Relaxed surfaces of RhSbSe (P213)

Miller indices refer to the conventional cell with roughly a = 6.2 Å. A slab's termination, or an adsorbate's site, needn't be the most stable one. Unless it was free, the lattice is the bulk crystal's, which may come from another functional.

A (100) slab (8 Rh, 8 Sb and 8 Se atoms), relaxed in r2SCAN+rVV10:
24
Lattice="6.2 0 0 0 6.2 0 0 0 25.1681" pbc="T T F"
Se 2.376 2.251 7.243
Sb 0.887 5.306 7.185
Rh 3.138 0.037 8.022
Rh 0.141 3.077 8.162
Se 5.499 0.728 8.6
Sb 3.904 3.845 8.673
Sb 2.34 0.815 10.278
Se 0.767 3.915 10.291
Rh 6.18 0.006 10.992
Rh 3.095 3.167 11.06
Sb 5.448 2.371 11.792
Se 3.863 5.483 11.775
Se 2.337 2.383 13.393
Sb 0.752 5.471 13.376
Rh 3.105 0.067 14.108
Rh 0.02 3.106 14.176
Se 5.433 0.815 14.877
Sb 3.86 3.915 14.89
Sb 2.296 0.745 16.496
Se 0.701 3.828 16.568
Rh 6.059 6.177 17.006
Rh 3.062 3.137 17.146
Se 3.824 5.351 17.926
Sb 5.313 2.206 17.983

A (110) slab (12 Rh, 12 Sb and 12 Se atoms), relaxed in r2SCAN+rVV10:
36
Lattice="6.2 0 0 0 8.7682 0 0 0 27.4298" pbc="T T F"
Se 2.311 7.972 7.209
Se 3.898 3.437 8.126
Rh 6.106 4.38 8.301
Sb 2.198 5.51 8.428
Rh 0.159 8.532 8.41
Sb 0.815 2.126 9.135
Sb 3.894 8.71 9.274
Rh 3.114 2.245 10.334
Sb 5.39 5.504 10.428
Se 0.745 7.622 10.528
Rh 3.064 6.587 10.573
Se 5.482 2.186 11.391
Se 2.339 4.351 11.566
Rh 6.173 0.015 12.589
Sb 2.346 1.101 12.577
Rh 0.034 4.326 12.589
Se 3.853 7.728 12.669
Sb 3.875 4.379 13.692
Sb 0.775 6.581 13.738
Rh 3.072 2.177 14.841
Se 0.753 3.232 14.761
Rh 3.134 6.634 14.841
Sb 5.446 1.091 14.852
Se 5.439 6.609 15.864
Se 2.382 0.006 16.039
Se 3.845 3.338 16.902
Rh 6.164 4.373 16.856
Sb 2.29 5.456 17.002
Rh 0.014 8.715 17.096
Sb 0.794 2.25 18.156
Sb 3.915 0.066 18.294
Rh 3.259 2.428 19.02
Sb 5.298 5.45 19.002
Rh 3.005 6.58 19.129
Se 0.798 7.523 19.304
Se 5.412 2.988 20.221

A (201) slab (16 Rh, 16 Sb and 16 Se atoms), relaxed in r2SCAN+rVV10:
48
Lattice="6.2 0 0 0 13.8637 0 0 0 24.7672" pbc="T T F"
Sb 3.225 1.862 7.141
Sb 2.253 12.068 7.189
Rh 6.126 11.029 7.663
Rh 3.365 4.267 7.799
Se 3.858 10.069 7.823
Se 2.201 6.479 7.867
Se 5.633 4.381 8.437
Se 0.82 1.123 8.522
Rh 3.11 0.021 8.945
Rh 0.005 6.785 9.026
Sb 5.488 12.869 9.233
Sb 0.803 9.29 9.275
Sb 3.795 7.226 9.879
Sb 2.424 3.799 10.061
Rh 0.051 2.774 10.272
Rh 3.133 9.729 10.28
Se 3.946 1.746 10.669
Se 2.413 12.141 10.667
Se 0.699 6.556 11.344
Se 5.454 10.033 11.271
Rh 0.095 12.448 11.677
Rh 3.056 5.572 11.772
Sb 5.42 4.507 12.047
Sb 0.828 1.047 12.059
Sb 2.32 9.356 12.72
Sb 3.928 12.816 12.708
Rh 6.156 8.292 12.995
Rh 3.195 1.416 13.09
Se 3.799 7.308 13.423
Se 2.354 3.831 13.496
Se 5.513 1.723 14.1
Se 0.846 12.118 14.098
Rh 0.033 4.135 14.488
Rh 3.151 11.089 14.495
Sb 5.524 10.064 14.706
Sb 0.695 6.638 14.888
Sb 2.388 0.994 15.534
Sb 3.903 4.573 15.492
Rh 3.105 7.078 15.741
Rh 0.01 13.842 15.822
Se 3.92 12.741 16.245
Se 2.533 9.483 16.33
Se 0.758 3.794 16.944
Se 5.301 7.385 16.9
Rh 0.265 9.596 16.968
Rh 3.026 2.835 17.104
Sb 5.353 1.795 17.578
Sb 0.125 12.002 17.626

A (211) slab (40 Rh, 40 Sb and 40 Se atoms), relaxed in r2SCAN+rVV10 with the first 36 atoms held:
120
Lattice="8.7682 0 0 0 21.4775 0 0 0 27.0614" pbc="T T F"
Se 1.127 2.224 11.625
Se 1.127 12.963 11.625
Sb 3.304 4.928 11.652
Sb 3.304 15.667 11.652
Rh 0 0.015 12.232
Rh 0 10.754 12.232
Rh 4.422 0.015 12.298
Rh 4.422 10.754 12.298
Se 5.449 5.804 12.891
Sb 7.657 8.508 12.918
Se 5.449 16.543 12.891
Sb 7.657 19.247 12.918
Rh 2.192 3.533 13.542
Sb 0 4.928 13.524
Se 2.192 7.645 13.542
Sb 2.192 10.272 13.542
Rh 2.192 14.272 13.542
Sb 0 15.667 13.524
Se 2.192 18.384 13.542
Sb 2.192 21.011 13.542
Se 4.384 2.224 13.578
Rh 6.538 3.595 13.564
Se 4.384 12.963 13.578
Rh 6.538 14.334 13.564
Sb 7.688 1.349 14.183
Se 5.511 9.384 14.156
Sb 7.688 12.087 14.183
Se 5.511 20.122 14.156
Rh 0.038 7.175 14.829
Rh 4.384 7.175 14.763
Rh 0.038 17.913 14.829
Rh 4.384 17.913 14.763
Se 1.065 2.224 15.422
Sb 3.273 4.928 15.449
Se 1.065 12.963 15.422
Sb 3.273 15.667 15.449
Rh 0.007 17.94 7.333
Sb 7.479 4.201 7.653
Se 3.987 9.962 7.699
Se 5.538 2.317 7.816
Se 5.533 12.881 7.824
Sb 7.684 15.737 7.836
Sb 0.051 1.333 8.381
Se 2.269 4.175 8.415
Sb 8.23 12.174 8.385
Se 2.212 14.778 8.423
Se 4.365 20.3 8.41
Sb 2.402 6.856 8.5
Sb 2.177 17.43 8.482
Rh 6.557 0.145 8.63
Rh 1.887 10.813 8.641
Rh 4.912 7.999 8.684
Rh 2.17 21.413 8.717
Rh 6.062 10.586 8.814
Sb 7.602 8.472 8.91
Se 5.618 5.666 9.06
Se 5.485 16.495 9.076
Sb 7.611 19.271 9.106
Rh 0.07 3.594 9.735
Rh 4.369 3.589 9.706
Rh 4.403 14.294 9.694
Rh 0.009 14.33 9.755
Sb 3.296 1.368 10.443
Se 0.983 9.442 10.369
Sb 3.267 12.078 10.388
Se 1.023 20.148 10.388
Rh 6.593 7.087 10.94
Sb 4.395 19.274 10.874
Se 6.619 0.499 10.999
Sb 6.611 3.126 10.998
Se 0.018 5.824 11.002
Rh 2.146 7.2 11.044
Sb 6.572 13.884 11.001
Se 0.019 16.555 11.049
Rh 6.577 17.848 11.004
Rh 2.163 17.928 11.021
Sb 4.37 8.499 11.066
Se 6.599 11.228 11.081
Se 6.58 4.064 16.048
Sb 6.559 17.376 16.048
Rh 2.125 0.018 16.104
Sb 4.358 1.376 16.099
Sb 6.569 6.664 16.066
Rh 6.564 10.67 16.105
Rh 2.142 10.761 16.096
Sb 4.327 12.107 16.081
Se 6.599 14.762 16.09
Se 8.732 20.12 16.106
Rh 6.536 21.437 16.088
Se 8.754 9.375 16.199
Se 1.114 5.829 16.646
Sb 3.344 8.535 16.688
Se 1.115 16.567 16.677
Sb 3.385 19.303 16.686
Rh 0.07 3.643 17.301
Rh 0.019 14.344 17.347
Rh 4.418 3.624 17.371
Rh 4.417 14.381 17.418
Sb 7.601 1.432 17.951
Se 5.498 9.348 18.009
Se 5.454 20.099 18.038
Sb 7.761 12.032 18.052
Rh 2.209 7.018 18.367
Rh 5.243 11.76 18.44
Rh 2.209 17.83 18.385
Rh 6.46 17.842 18.523
Sb 8.727 19.123 18.543
Se 2.136 0.435 18.593
Rh 6.499 7.051 18.565
Sb 0.005 8.314 18.649
Se 2.63 11.285 18.632
Sb 2.219 3.142 18.729
Se 4.321 5.832 18.732
Sb 2.211 13.856 18.659
Se 4.302 16.653 18.682
Se 5.795 2.794 19.328
Sb 7.649 4.858 19.276
Sb 7.618 15.608 19.329
Se 5.535 13.852 19.637
Rh 0.091 21.454 19.603
